Relaxed structures: amorphous SiO2/HfO2 with an oxide layer of 75% Al and 25% Yb

Each slab has the added oxide between SiO2 below and HfO2 above. Learned potentials melted, quenched and relaxed it. DFT then relaxed only its middle, for up to 12 steps.

A slab (Al6Hf24O108Si24Yb2), relaxed in r2SCAN:
164
Lattice="10.5 0 0 0 10.5 0 0 0 29" pbc="T T F"
O 6.786 10.088 5.424
O 9.535 0.22 5.629
O 4.285 0.281 5.617
O 1.712 0.873 5.552
O 4.627 8.132 5.683
O 4.343 5.45 5.931
O 7.779 2.079 5.983
O 3.583 2.873 5.976
O 2.183 6.984 5.998
Si 5.308 9.598 6.034
Si 8.001 0.454 6.162
Si 3.167 1.306 6.185
O 9.868 6.897 6.308
Si 0.483 0.132 6.364
Si 3.774 6.914 6.395
O 8.024 4.979 6.575
O 0.832 9.074 6.637
Si 4.42 4.039 6.758
Si 0.841 7.464 6.786
Si 7.532 3.424 6.907
O 5.934 3.531 6.965
Si 8.569 6.41 7.197
O 7.524 7.674 7.439
O 5.565 9.463 7.631
O 7.997 10.326 7.691
O 0.487 0.898 7.81
O 3.092 1.121 7.79
O 3.866 6.94 8.039
Si 7.041 9.083 8.193
O 8.294 2.97 8.258
O 3.903 4.361 8.273
O 1.005 6.893 8.31
O 9.058 6.115 8.708
Si 1.804 0.98 8.755
Si 3.947 5.738 9.146
Si 10.366 6.719 9.452
O 1.61 2.303 9.661
O 5.477 6.135 9.681
O 6.881 8.602 9.712
O 2.077 10.221 9.744
Si 7.983 2.938 9.898
O 10.097 8.156 10.151
O 3.035 5.617 10.449
O 8.323 1.47 10.495
O 8.977 4.015 10.534
Si 6.258 7.286 10.524
O 6.571 3.379 10.623
O 0.37 5.715 10.62
O 7.563 6.617 11.245
Si 1.757 2.449 11.261
Si 10.156 4.515 11.438
Si 2.349 10.201 11.357
O 3.124 3.226 11.589
Si 10.325 8.741 11.646
O 5.3 7.917 11.658
Si 3.374 4.824 11.842
O 9.443 10.067 11.828
O 3.884 10.415 11.765
Si 8.215 0.623 11.874
O 0.577 3.309 11.871
O 1.448 8.949 11.919
O 1.61 1.02 11.968
O 6.77 10.433 12.051
Si 6.144 3.74 12.185
O 4.943 4.841 12.172
O 9.905 7.686 12.794
Al 6.003 9.028 12.77
Al 4.707 0.939 12.933
O 5.709 2.379 12.947
O 9.806 5.128 12.902
O 2.494 5.455 13.018
Hf 8.095 6.275 13.072
O 8.496 1.579 13.201
O 7.195 4.519 13.154
Yb 0.825 6.335 13.729
O 7.126 7.987 13.664
O 5.116 9.998 14.048
O 3.565 1.732 14.056
Si 8.256 1.22 14.758
O 7.671 10.219 14.892
O 8.899 6.768 15.035
Al 8.145 8.487 15.044
O 1.701 10.322 15.086
Si 2.699 1.082 15.234
O 7.144 2.123 15.634
O 9.582 1.291 15.71
O 0.874 5.905 15.843
Yb 5.062 2.832 15.905
O 1.877 2.205 16.02
O 9.806 8.88 15.951
Hf 5.472 9.844 16.042
Al 0.216 10.454 16.096
O 4.071 1.038 16.355
Al 10.035 7.098 16.375
O 6.879 8.342 16.367
O 3.938 9.037 16.829
O 3.581 3.869 17.459
O 6.562 0.159 17.606
Hf 1.904 5.427 17.56
O 1.285 0.056 17.69
Hf 7.818 1.861 17.71
O 0.846 7.451 17.653
O 0.947 3.634 17.82
O 8.818 6.881 17.811
O 9.064 0.124 17.933
O 6.01 2.767 17.901
O 8.591 3.853 17.859
O 3.341 6.803 17.864
Hf 2.188 2.086 18.003
Hf 2.466 8.699 18.112
Hf 7.661 9.002 18.106
Al 7.842 5.401 18.41
O 6.12 5.394 18.773
Hf 4.75 3.701 19.234
O 6.322 8.17 19.151
Hf 10.104 3.64 19.339
O 0.824 5.495 19.308
Hf 10.375 0.071 19.429
Hf 4.778 7.008 19.363
Hf 10.245 7.206 19.434
O 0.783 1.875 19.503
O 3.53 2.145 19.564
O 8.709 1.984 19.678
O 3.565 8.638 19.734
O 0.942 8.879 19.664
O 8.91 8.838 19.787
O 3.682 5.284 19.87
O 8.838 5.396 19.872
O 10.024 0.105 21.449
O 10.026 3.607 21.448
O 10.024 7.106 21.448
O 4.775 0.108 21.45
O 4.775 3.611 21.451
O 4.775 7.11 21.45
O 2.247 0.109 21.646
O 7.496 0.107 21.644
O 2.247 3.607 21.647
O 7.497 3.606 21.645
O 2.247 7.109 21.645
O 7.496 7.106 21.644
Hf 3.359 1.858 21.934
Hf 8.609 1.857 21.93
Hf 3.36 5.36 21.934
Hf 8.61 5.357 21.931
Hf 3.361 8.859 21.933
Hf 8.609 8.857 21.931
Hf 0.773 0.106 23.035
Hf 6.023 0.106 23.035
Hf 0.772 3.606 23.034
Hf 6.024 3.607 23.036
Hf 0.772 7.106 23.034
Hf 6.023 7.106 23.034
O 4.726 1.86 23.409
O 9.975 1.859 23.406
O 4.726 5.363 23.41
O 9.976 5.358 23.407
O 4.726 8.86 23.409
O 9.975 8.857 23.406
O 1.918 1.856 23.458
O 7.168 1.856 23.457
O 1.916 5.357 23.456
O 7.168 5.356 23.456
O 1.918 8.857 23.458
O 7.169 8.856 23.454

A slab (Al6Hf24O108Si24Yb2), relaxed in r2SCAN:
164
Lattice="10.5 0 0 0 10.5 0 0 0 28" pbc="T T F"
O 10.209 9.089 5.027
O 7.659 10.104 5.017
O 9.969 1.146 5.114
O 5.818 1.536 5.132
O 5.078 9.391 5.092
O 4.571 6.675 5.208
O 2.568 8.235 5.227
O 1.618 2.688 5.377
Si 9.177 10.267 5.547
Si 6.171 0 5.593
O 4.926 4.071 5.579
O 2.42 5.132 5.618
Si 4.148 8.184 5.681
Si 1.2 8.951 5.741
O 7.561 3.459 5.766
O 1.77 10.483 5.753
Si 0.911 1.338 5.883
Si 6.017 2.934 5.971
Si 4.015 5.354 5.996
Si 1.333 4.062 6.212
O 10.188 4.301 6.219
Si 8.727 3.839 6.856
O 0.701 8.116 7.045
O 6.209 0.022 7.223
O 9.097 10.41 7.187
O 4.386 8.223 7.304
O 0.667 1.459 7.483
O 5.759 2.565 7.542
O 4.184 5.686 7.605
O 1.819 3.884 7.733
O 8.077 5.046 7.717
O 8.884 2.545 7.829
Si 9.695 1.157 8.073
Si 5.887 1.155 8.333
Si 4.749 7.035 8.364
O 6.361 6.863 8.574
Si 0.97 7.788 8.58
O 1.382 6.222 8.751
Si 7.282 5.605 9.034
O 2.189 8.789 9.006
O 4.53 0.789 9.121
Si 1.625 4.671 9.114
O 7.036 1.268 9.494
O 9.841 0.727 9.588
O 6.29 4.423 9.59
O 4.12 7.313 9.829
O 10.374 8.045 9.763
O 2.992 4.345 9.906
O 0.417 4.08 10.081
O 8.143 6.118 10.331
Si 3.046 8.407 10.332
Si 4.213 0.664 10.708
O 3.07 1.785 10.992
O 3.679 9.692 11.028
Si 6.995 1.46 11.122
Si 9.83 0.664 11.169
Si 3.219 3.391 11.178
Si 6.094 4.237 11.2
Si 0.35 8.219 11.334
O 1.952 7.818 11.398
O 5.562 0.882 11.585
O 7.153 3.022 11.563
Si 0.344 3.578 11.636
O 7.268 8.362 11.616
O 8.286 0.631 11.736
O 4.688 3.632 11.705
Si 7.387 6.774 11.701
O 0.006 9.807 11.705
O 0.045 1.972 11.776
O 6.127 5.718 11.816
O 1.938 3.783 12.156
O 10.085 7.463 12.483
O 9.895 4.241 12.705
O 7.958 6.59 13.219
O 3.42 5.629 13.317
Yb 8.552 8.956 13.255
Al 2.101 4.438 13.979
Al 2.451 7.053 13.994
Hf 9.592 5.915 14.123
O 1.109 5.867 14.166
O 1.695 8.569 14.222
O 7.444 1.657 14.5
Yb 9.692 2.402 14.474
O 1.346 2.895 14.476
O 9.926 0.102 14.652
O 4.412 1.941 14.753
Al 4.465 5.362 14.766
O 5.879 4.376 14.89
Al 5.972 2.607 15.017
O 7.74 9.129 15.098
O 8.985 4.356 15.205
Al 0.979 9.82 15.168
Al 2.802 2.21 15.32
O 3.688 6.979 15.353
O 3.178 4.285 15.47
O 2.177 0.541 15.566
O 9.376 7.221 15.552
Hf 7.996 0.386 16.108
O 9.136 2.111 16.519
O 6.54 2.385 16.811
Hf 8.098 7.9 16.904
O 1.285 9.139 16.896
Hf 8.18 3.892 16.979
O 2.687 2.393 17.133
O 1.516 5.893 17.075
O 7.167 5.97 17.099
Hf 2.737 7.533 17.088
O 6.673 9.555 17.109
O 9.194 9.767 17.395
Hf 2.69 0.378 17.558
Hf 2.873 4.337 17.606
O 3.834 9.098 17.717
O 4.044 6.247 17.884
O 9.547 4.505 18.128
O 9.496 7.451 18.405
O 4.401 0.852 18.528
O 4.588 3.958 18.51
Hf 5.848 5.757 18.622
Hf 0.149 9.185 18.644
Hf 5.754 2.317 18.694
Hf 0.287 5.842 18.694
Hf 5.577 9.567 18.691
O 1.432 0.3 19.029
O 7.007 4.038 19.032
O 1.565 7.656 19.065
O 6.52 7.677 19.056
O 6.851 0.641 19.193
O 1.69 4.348 19.158
O 0.373 2.359 20.768
O 5.624 2.361 20.772
O 0.379 5.862 20.771
O 5.627 5.859 20.772
O 0.376 9.363 20.771
O 5.627 9.362 20.773
O 2.902 2.361 20.97
O 8.153 2.36 20.968
O 2.906 5.859 20.969
O 8.155 5.86 20.966
O 2.905 9.361 20.969
O 8.154 9.36 20.975
Hf 1.791 0.609 21.254
Hf 7.042 0.61 21.258
Hf 1.792 4.11 21.255
Hf 7.041 4.11 21.255
Hf 1.793 7.61 21.255
Hf 7.043 7.609 21.257
Hf 4.377 2.36 22.36
Hf 9.628 2.359 22.356
Hf 4.379 5.858 22.358
Hf 9.628 5.859 22.356
Hf 4.379 9.36 22.358
Hf 9.631 9.359 22.359
O 0.427 0.611 22.728
O 5.675 0.612 22.73
O 0.424 4.109 22.726
O 5.674 4.109 22.729
O 0.426 7.611 22.727
O 5.676 7.608 22.729
O 3.233 0.61 22.781
O 8.485 0.612 22.784
O 3.232 4.11 22.784
O 8.483 4.11 22.779
O 3.235 7.611 22.78
O 8.484 7.607 22.783

A slab (Al6Hf24O108Si24Yb2), relaxed in r2SCAN:
164
Lattice="10.5 0 0 0 10.5 0 0 0 29" pbc="T T F"
O 7.376 3.233 5.178
O 6.539 0.26 5.586
Si 7.037 1.801 5.963
O 9.09 5.178 6.078
O 6.461 5.6 6.132
Si 7.638 4.477 6.219
O 8.537 1.467 6.491
O 10.352 9.984 6.547
O 4.227 7.091 6.592
O 5.668 2.308 6.703
O 6.605 8.215 6.65
O 0.634 2.072 6.771
O 10.481 7.232 6.806
Si 6.073 9.755 6.802
O 4.453 9.65 6.939
Si 5.798 6.813 6.961
Si 9.944 0.983 7.077
O 2.06 8.692 7.073
O 3.15 3.108 7.168
O 0.946 4.693 7.18
Si 10.15 5.696 7.203
Si 0.469 8.68 7.323
Si 3.575 8.362 7.409
Si 1.544 3.213 7.509
O 7.687 3.846 7.717
Si 4.573 2.698 7.829
O 6.627 10.364 8.218
O 5.784 6.479 8.568
O 9.738 0.863 8.678
O 5.279 3.87 8.743
O 9.519 5.755 8.697
O 4.537 1.378 8.784
O 0.088 8.867 8.905
O 3.736 7.984 8.998
O 1.504 2.949 9.097
Si 6.876 3.673 9.101
Si 5.978 0.838 9.35
O 6.969 2.12 9.607
Si 10.459 10.311 9.691
Si 4.813 7.013 9.765
O 1.46 0.415 9.979
O 7.487 4.716 10.146
Si 8.976 5.412 10.169
Si 1.803 1.969 10.369
O 4.014 5.866 10.633
O 5.734 0.075 10.708
O 9.951 4.317 10.838
O 5.761 7.773 10.822
O 9.557 10.293 11.047
O 3.248 2.191 11.088
O 8.954 6.709 11.097
O 0.819 2.307 11.59
Si 10.116 3.261 12.018
O 8.871 2.219 12.163
Si 3.89 5.547 12.23
Si 5.848 0.196 12.303
Si 8.956 0.583 12.341
Si 5.885 7.877 12.452
Si 3.775 2.469 12.611
O 4.498 4.005 12.584
O 7.402 0.287 12.71
Si 8.623 6.654 12.711
O 5.133 1.558 12.819
O 2.421 5.561 12.848
O 7.445 7.795 12.86
O 5.236 9.318 12.855
O 4.922 6.63 12.953
O 7.955 5.245 13.098
O 10.426 3.951 13.455
O 9.991 7.022 13.52
O 9.728 0.154 13.688
O 2.716 2.21 13.778
Yb 6.563 3.963 13.922
Hf 1.601 5.835 14.685
Yb 10.353 8.725 14.71
O 3.009 7.329 14.84
O 8.249 3.061 14.972
Si 9.822 3.566 14.951
O 5.435 5.311 15.079
O 5.931 8.138 15.181
O 1.605 9.852 15.187
O 10.443 2.1 15.309
Al 4.76 6.923 15.288
Hf 1.852 1.289 15.414
O 5.386 2.794 15.403
Hf 8.587 0.881 15.517
O 8.631 9.339 15.651
O 2.782 4.679 15.758
O 10.402 4.82 15.781
O 6.624 0.354 15.87
Al 4.471 4.163 15.961
O 0.803 7.235 16.093
O 3.626 0.927 16.154
Al 6.951 9.034 16.208
Al 5.3 1.359 16.394
Hf 2.697 8.439 16.698
O 4.101 6.885 16.981
O 8.863 0.948 17.371
O 1.568 1.911 17.384
O 8.428 6.115 17.422
O 4.242 9.436 17.609
O 4.654 4.266 17.682
Hf 10.345 6.087 17.717
O 1.623 9.825 17.783
O 7.025 8.618 17.897
O 5.077 1.626 18.153
O 1.284 4.643 18.215
Hf 3.083 5.57 18.161
Hf 3.139 0.822 18.277
O 2.027 7.332 18.428
Al 1.182 2.968 18.843
O 9.936 7.79 18.866
Hf 7.914 6.95 19.164
Hf 8.56 1.057 19.276
O 7.235 2.647 19.307
O 9.906 2.719 19.303
Hf 5.487 9.13 19.254
O 2.95 2.532 19.387
Hf 5.131 3.362 19.393
Hf 1.016 8.926 19.417
O 9.596 5.357 19.593
Al 8.469 3.94 19.67
O 6.957 5.052 19.765
O 10.209 10.42 19.844
O 6.84 10.498 19.835
O 3.694 5.102 19.877
O 6.194 7.487 19.89
O 3.22 10.107 19.875
O 1.484 3.819 21.47
O 4.978 3.82 21.469
O 8.481 3.824 21.464
O 1.479 9.07 21.467
O 4.987 9.071 21.465
O 8.477 9.072 21.467
O 1.48 1.095 21.667
O 4.984 1.095 21.66
O 8.482 1.1 21.651
O 1.484 6.345 21.662
O 4.981 6.347 21.658
O 8.481 6.348 21.66
Hf 6.73 5.232 21.95
Hf 10.231 5.234 21.95
Hf 3.231 10.483 21.95
Hf 6.733 10.48 21.949
Hf 3.232 5.23 21.954
Hf 10.229 10.482 21.951
Hf 8.481 2.566 23.046
Hf 4.983 7.816 23.05
Hf 1.481 2.568 23.054
Hf 4.983 2.565 23.052
Hf 1.481 7.816 23.05
Hf 8.48 7.817 23.051
O 3.231 3.858 23.428
O 6.73 3.857 23.42
O 10.229 3.86 23.421
O 3.231 9.109 23.419
O 6.731 9.109 23.425
O 10.226 9.11 23.422
O 3.233 1.417 23.477
O 6.736 1.415 23.474
O 10.226 1.419 23.477
O 3.233 6.669 23.478
O 6.73 6.666 23.477
O 10.231 6.668 23.476

A slab (Al6Hf24O108Si24Yb2), relaxed in r2SCAN:
164
Lattice="10.5 0 0 0 10.5 0 0 0 29" pbc="T T F"
O 6.931 1.698 5.416
O 6.355 4.455 5.646
O 7.755 9.486 5.64
O 8.863 3.273 5.765
O 6.727 7.056 5.915
O 9.401 7.14 6.003
Si 7.271 3.165 6.06
Si 6.895 0.259 6.218
O 5.298 10.439 6.22
O 0.881 2.665 6.253
O 4.234 6.1 6.33
Si 8.002 7.991 6.302
Si 5.842 5.8 6.461
O 1.516 6.285 6.469
O 3.029 1.208 6.838
Si 10.006 3.238 6.902
O 3.01 3.944 6.861
Si 10.464 6.344 7.009
Si 2.876 5.554 7.054
Si 2.219 2.569 7.172
O 10.113 4.796 7.348
Si 4.367 0.51 7.423
O 7.133 3.147 7.673
O 7.339 0.576 7.777
O 8.03 8.326 7.887
O 6.109 5.636 8.048
O 9.803 2.257 8.221
O 5.075 1.674 8.326
O 10.271 7.116 8.433
O 4.183 9.731 8.386
Si 6.678 1.872 8.543
O 2.779 5.827 8.654
O 1.797 2.549 8.752
Si 8.895 7.682 9.092
O 5.906 7.997 9.292
Si 0.366 2.707 9.432
Si 6.372 6.446 9.427
O 7.989 6.491 9.704
Si 4.656 8.924 9.683
O 0.496 4.309 9.857
Si 1.827 5.327 9.965
O 6.949 2.106 10.119
O 3.485 7.889 10.103
O 9.273 8.749 10.233
O 0.3 1.56 10.572
O 1.517 9.51 10.591
O 5.626 5.806 10.666
O 1.355 6.698 10.746
O 4.881 9.882 10.931
Si 2.192 8.079 11.007
O 2.704 4.467 11.074
O 7.692 0.023 11.351
Si 0.878 0.271 11.372
Si 7.181 1.547 11.647
Si 8.837 9.458 11.612
O 10.152 10.193 12.245
O 2.04 0.832 12.388
O 8.334 2.389 12.391
Al 5.684 5.987 12.35
O 2.61 8.149 12.606
O 5.91 1.362 12.663
Si 2.895 4.479 12.663
O 8.33 8.391 12.69
O 6.542 4.618 12.934
Yb 4.809 10.136 12.906
O 4.044 5.636 12.973
O 5.916 7.566 13.16
O 3.019 3.014 13.357
Si 1.807 1.918 13.583
O 0.483 2.849 13.627
O 1.802 5.295 13.607
Al 2.812 6.802 13.682
Al 9.24 2.647 13.819
Si 7.216 8.285 13.863
O 6.58 9.737 14.339
Si 6.989 4.225 14.385
O 8.636 4.217 14.549
O 4.3 0.655 14.977
O 1.72 1.083 14.965
O 8.981 1.313 14.984
O 7.999 7.553 15.044
O 6.467 2.85 15.057
O 3.118 7.051 15.321
Hf 6.158 0.976 15.415
O 6.53 5.404 15.43
Hf 1.557 4.42 15.671
O 0.27 5.84 15.7
O 3.603 4.314 15.903
Hf 8.846 6.02 15.941
Al 2.848 0.139 16.105
Hf 10.345 0.967 16.309
Al 5.029 5.25 16.301
O 0.465 2.927 16.497
O 3.82 9.223 16.599
O 1.193 9.795 16.553
Si 3.446 7.693 16.776
O 4.698 6.706 17.291
O 6.007 1.38 17.414
O 8.521 4.745 17.449
O 9.346 10.082 17.438
O 2.688 1.297 17.475
O 9.289 7.196 17.56
O 5.607 4.286 17.705
O 2.107 7.385 17.719
O 1.85 4.411 17.775
Hf 0.268 8.56 17.929
O 9.174 2.13 17.964
Yb 3.689 3.205 17.995
Hf 7.337 3.264 18.195
Al 0.295 3.324 18.329
Hf 8.901 5.975 19.241
Hf 5.599 0.416 19.323
Hf 2.287 0.525 19.339
Hf 8.941 0.485 19.253
O 0.023 4.747 19.34
Hf 2.077 5.924 19.287
Hf 5.435 5.962 19.335
O 3.922 9.909 19.317
O 7.307 9.931 19.309
O 0.474 9.968 19.352
O 0.755 2.09 19.542
O 3.747 4.728 19.461
O 7.3 4.595 19.621
O 3.937 1.94 19.724
O 7.302 1.93 19.728
O 7.201 7.102 19.682
O 0.337 7.276 19.668
O 3.837 7.143 19.789
O 2.099 0.819 21.366
O 5.601 0.82 21.365
O 9.097 0.814 21.363
O 2.093 6.068 21.363
O 5.599 6.071 21.361
O 9.102 6.064 21.361
O 2.099 3.345 21.554
O 5.598 3.346 21.552
O 9.098 3.34 21.558
O 2.099 8.595 21.555
O 5.598 8.597 21.552
O 9.1 8.591 21.554
Hf 0.349 2.226 21.846
Hf 3.848 2.229 21.847
Hf 7.347 2.227 21.848
Hf 0.348 7.474 21.848
Hf 3.847 7.48 21.844
Hf 7.348 7.478 21.842
Hf 2.098 4.812 22.945
Hf 5.599 4.813 22.943
Hf 9.099 4.811 22.946
Hf 2.099 10.062 22.947
Hf 5.599 10.063 22.946
Hf 9.099 10.06 22.946
O 0.346 0.852 23.318
O 3.849 0.854 23.317
O 7.349 0.853 23.322
O 0.346 6.102 23.322
O 3.847 6.104 23.314
O 7.348 6.105 23.314
O 0.35 3.661 23.372
O 3.849 3.663 23.372
O 7.346 3.664 23.372
O 0.349 8.911 23.374
O 3.85 8.912 23.373
O 7.347 8.912 23.369

A slab (Al6Hf24O108Si24Yb2), relaxed in r2SCAN:
164
Lattice="10.5 0 0 0 10.5 0 0 0 29" pbc="T T F"
O 0.493 5.216 5.407
O 2.573 7.153 5.594
O 10.473 7.84 5.849
O 10.097 2.412 6.01
Si 1.056 6.641 6.032
O 5.292 7.533 6.114
O 3.752 9.564 6.147
O 7.954 8.522 6.26
Si 0.107 3.94 6.399
Si 3.743 7.962 6.447
O 7.368 5.939 6.474
O 5.491 1.182 6.613
Si 6.806 7.455 6.73
O 10.063 10.273 6.737
Si 9.496 8.738 6.802
O 2.925 1.389 6.885
Si 4.159 0.345 7.039
O 8.011 1.134 7.147
Si 9.605 1.288 7.118
O 1.523 3.655 7.103
O 6.892 3.44 7.267
O 9.396 4.462 7.336
Si 6.64 1.864 7.544
Si 7.82 4.749 7.5
O 1.114 6.364 7.624
Si 2.595 2.684 7.776
O 3.295 7.754 8.011
O 3.906 3.559 8.095
O 6.683 7.696 8.342
O 9.544 8.254 8.363
O 10.08 1.79 8.612
O 5.128 5.672 8.563
O 4.412 10.347 8.575
Si 2.109 6.927 8.756
O 7.615 5.301 9.018
O 6.284 1.548 9.109
O 2.072 2.208 9.212
Si 4.027 4.717 9.216
Si 6.416 6.373 9.226
O 2.706 5.632 9.498
Si 0.537 2.476 9.696
O 1.374 8.033 9.666
Si 5.314 0.424 9.822
O 10.311 3.939 9.785
Si 10.258 7.974 9.797
O 9.996 6.455 10.23
O 6.47 9.93 10.488
O 4.254 4.007 10.644
O 6.369 6.592 10.829
Si 9.902 5.029 10.909
O 9.813 8.928 11.015
O 4.381 0.788 11.074
O 0.643 1.964 11.216
O 8.486 5.071 11.71
Si 7 5.638 12.01
O 0.398 4.581 12.119
Si 6.84 10.029 12.05
Si 4.561 3.935 12.242
O 6.123 4.349 12.282
Si 0.499 2.98 12.477
O 7.557 0.902 12.569
O 7.774 8.827 12.601
Si 9.443 8.823 12.608
Al 4.465 0.839 12.846
O 4.53 2.543 13.004
O 9.54 2.525 13.038
O 5.513 9.839 12.985
O 3.643 5.022 13.053
O 9.831 10.282 13.249
O 7.094 6.459 13.388
O 9.876 7.539 13.426
Si 8.9 1.1 13.496
O 1.692 2.851 13.505
Yb 5.979 8.043 14.326
Yb 8.921 5.945 14.462
O 4.141 7.175 14.525
O 3.969 0.558 14.588
Si 3.769 5.62 14.575
Al 1.468 3.688 15.022
O 8.737 1.395 15.07
O 7.703 4.156 15.101
O 10.299 4.23 15.1
O 4.947 4.838 15.334
Al 9.026 3.077 15.499
O 2.383 5.19 15.451
Al 2.52 0.586 15.572
Al 6.147 3.739 15.735
O 1.818 9.531 15.796
O 6.143 9.553 15.843
O 1.79 2.162 15.906
Al 5.161 0.573 16.021
O 7.73 6.844 16.018
O 6.13 2.039 16.055
O 3.583 0.725 17.112
O 8.911 3.001 17.278
O 0.568 7.219 17.508
O 3.08 7.345 17.547
O 3.399 3.886 17.618
O 6.315 4.082 17.597
O 5.707 7.437 17.612
Hf 1.748 8.916 17.597
O 0.869 3.914 17.678
Hf 7.161 6.022 17.735
Hf 6.903 9.144 17.699
O 5.89 0.418 17.835
Hf 2.127 5.568 17.781
O 1.016 0.434 17.887
Hf 2.083 2.265 17.939
O 8.385 0.09 17.998
Hf 7.305 1.954 18.017
O 8.171 7.821 18.52
O 8.774 5.425 18.799
Hf 9.867 3.766 19.034
Hf 9.989 0.497 19.146
Hf 4.733 3.974 19.108
Hf 9.926 7.17 19.137
Hf 4.413 7.441 19.131
O 3.251 9.261 19.117
Hf 4.424 0.388 19.185
O 3.458 2.12 19.428
O 3.43 5.638 19.353
O 8.68 2.139 19.535
O 0.324 9.062 19.477
O 0.719 2.193 19.595
O 5.981 2.258 19.564
O 0.733 5.602 19.582
O 5.941 5.721 19.568
O 5.849 9.139 19.569
O 4.758 0.397 21.233
O 10.008 0.394 21.229
O 4.758 3.901 21.235
O 10.009 3.896 21.225
O 4.757 7.397 21.236
O 10.007 7.395 21.226
O 2.038 0.394 21.433
O 7.287 0.393 21.419
O 2.039 3.892 21.429
O 7.288 3.893 21.421
O 2.038 7.395 21.431
O 7.284 7.391 21.427
Hf 0.925 2.143 21.715
Hf 6.173 2.143 21.711
Hf 0.925 5.643 21.711
Hf 6.17 5.641 21.718
Hf 0.924 9.143 21.714
Hf 6.173 9.143 21.713
Hf 3.512 0.393 22.821
Hf 8.758 0.391 22.811
Hf 3.51 3.893 22.822
Hf 8.761 3.891 22.81
Hf 3.51 7.394 22.823
Hf 8.761 7.39 22.812
O 2.365 2.144 23.246
O 4.808 2.147 23.187
O 7.614 2.141 23.234
O 10.056 2.146 23.185
O 2.365 5.644 23.242
O 4.807 5.644 23.197
O 7.615 5.639 23.24
O 10.056 5.641 23.182
O 2.366 9.144 23.245
O 4.809 9.146 23.192
O 7.616 9.144 23.235
O 10.057 9.14 23.185

A slab (Al6Hf24O108Si24Yb2), relaxed in r2SCAN:
164
Lattice="10.5 0 0 0 10.5 0 0 0 29" pbc="T T F"
O 1.396 0.926 5.414
O 4.021 1.155 5.456
O 2.792 8.955 5.461
O 6.609 2.054 5.609
O 0.823 3.657 5.719
Si 2.76 0.124 5.874
O 9.337 1.757 5.861
O 4.261 6.503 5.911
O 4.731 3.863 5.984
Si 0.438 2.083 6.104
Si 5.057 2.26 6.142
O 1.676 6.366 6.308
Si 2.963 7.455 6.292
O 9.622 5.495 6.521
Si 7.914 2.068 6.614
Si 0.707 5.04 6.658
Si 5.08 5.308 6.709
O 6.716 5.609 6.722
O 8.079 3.522 7.319
Si 8.201 5.135 7.291
O 2.84 0.066 7.493
O 0.707 1.94 7.686
O 7.493 1.018 7.805
O 5.08 1.998 7.755
O 3.342 8.028 7.769
O 5.368 9.921 8.068
O 1.086 4.467 8.17
O 4.499 5.243 8.238
Si 3.788 9.513 8.262
Si 6.01 0.874 8.484
O 8.447 5.785 8.748
Si 0.792 3.009 8.889
O 9.846 2.844 9.653
Si 4.526 5.479 9.834
O 3.421 9.515 9.815
O 1.926 2.536 9.937
O 9.639 7.943 9.851
O 6.056 1.094 10.076
Si 8.75 6.574 10.128
O 9.809 0.163 10.155
O 4.382 7.055 10.169
O 5.885 4.868 10.493
O 3.249 4.883 10.628
O 7.336 7.114 10.719
Si 9.598 1.682 10.778
Si 4.253 8.513 10.752
O 5.75 9.059 10.904
Si 9.79 9.21 10.854
O 9.437 5.78 11.369
O 8.168 1.719 11.463
Si 1.856 2.085 11.508
Si 6.573 1.407 11.615
O 2.477 0.6 11.735
Si 6.988 8.353 11.679
O 0.67 9.045 11.716
O 0.278 1.937 11.864
O 8.454 9.157 11.859
O 5.94 2.8 12.088
Si 6.079 4.393 12.062
O 3.387 8.7 12.146
Si 3.216 4.631 12.245
Si 2.03 9.674 12.296
O 2.766 3.078 12.365
O 6.203 0.308 12.723
O 4.729 4.899 12.826
O 7.434 4.911 12.759
Si 8.958 5.508 12.94
O 2.237 5.547 13.09
O 6.473 8.14 13.179
O 9.986 4.534 13.683
Yb 4.902 9.524 13.848
O 8.895 6.89 13.858
O 1.974 9.775 13.92
Yb 8.086 9.23 14.347
O 1.237 2.194 14.402
O 9.241 0.479 14.508
Al 2.29 6.004 14.752
Al 0.407 3.651 14.866
O 3.391 7.426 14.928
O 4.137 0.828 15.019
O 0.879 7.142 15.042
Al 2.01 8.445 15.118
O 6.253 9.713 15.412
Hf 2.203 0.975 15.461
O 7.275 1.817 15.522
Al 9.688 6.905 15.472
Si 8.872 1.475 15.717
O 1.865 4.522 15.705
O 9.626 2.956 15.96
O 9.039 8.431 16.133
Hf 5.739 0.954 16.326
O 2.068 9.616 16.367
O 9.578 5.57 16.51
O 9.292 0.703 17.101
O 1.669 1.855 17.19
O 4.545 2.548 17.449
Hf 2.436 3.84 17.717
Hf 9.102 4.12 17.729
O 7.409 2.907 17.845
O 4.305 10.393 17.806
O 6.92 0.182 17.858
O 7.344 5.355 17.858
O 4.017 5.114 17.974
Hf 8.979 9.379 17.994
O 0.661 4.503 18.225
O 1.66 7.407 18.155
Hf 5.786 4.075 18.303
Hf 2.482 9.16 18.266
O 0.533 9.892 18.441
O 7.067 8.329 18.562
Al 5.608 9.335 18.605
O 4.26 8.049 18.905
O 9.477 7.629 19
Hf 0.631 1.288 19.101
O 9.526 2.498 19.141
Hf 4.12 1.434 19.34
Hf 7.627 1.506 19.316
Hf 0.556 6.258 19.28
Hf 7.685 6.626 19.345
O 2.441 2.619 19.376
Al 4.022 6.346 19.476
O 5.764 2.671 19.739
O 9.207 5.233 19.734
O 9.026 0.047 19.775
O 2.488 0.069 19.783
O 5.724 5.589 19.8
O 5.699 0.036 19.922
O 2.416 5.561 19.866
O 0.541 1.3 21.438
O 4.051 1.3 21.44
O 7.541 1.301 21.441
O 4.049 6.549 21.439
O 0.545 6.551 21.437
O 7.543 6.551 21.439
O 0.545 4.02 21.627
O 4.048 4.019 21.629
O 7.55 4.021 21.631
O 0.541 9.272 21.641
O 4.045 9.271 21.638
O 7.539 9.27 21.639
Hf 2.297 5.134 21.916
Hf 5.798 5.137 21.916
Hf 9.297 5.135 21.917
Hf 2.293 10.382 21.922
Hf 5.793 10.387 21.927
Hf 9.29 10.384 21.924
Hf 0.543 2.548 23.021
Hf 4.045 2.548 23.022
Hf 7.545 2.549 23.024
Hf 0.542 7.794 23.027
Hf 4.044 7.795 23.027
Hf 7.54 7.795 23.028
O 2.293 1.248 23.394
O 9.291 1.249 23.397
O 5.794 1.252 23.403
O 2.294 3.69 23.44
O 5.796 3.695 23.442
O 9.298 3.693 23.446
O 2.293 6.495 23.393
O 5.794 6.497 23.397
O 9.294 6.497 23.395
O 2.293 8.938 23.45
O 5.79 8.942 23.456
O 9.289 8.939 23.451
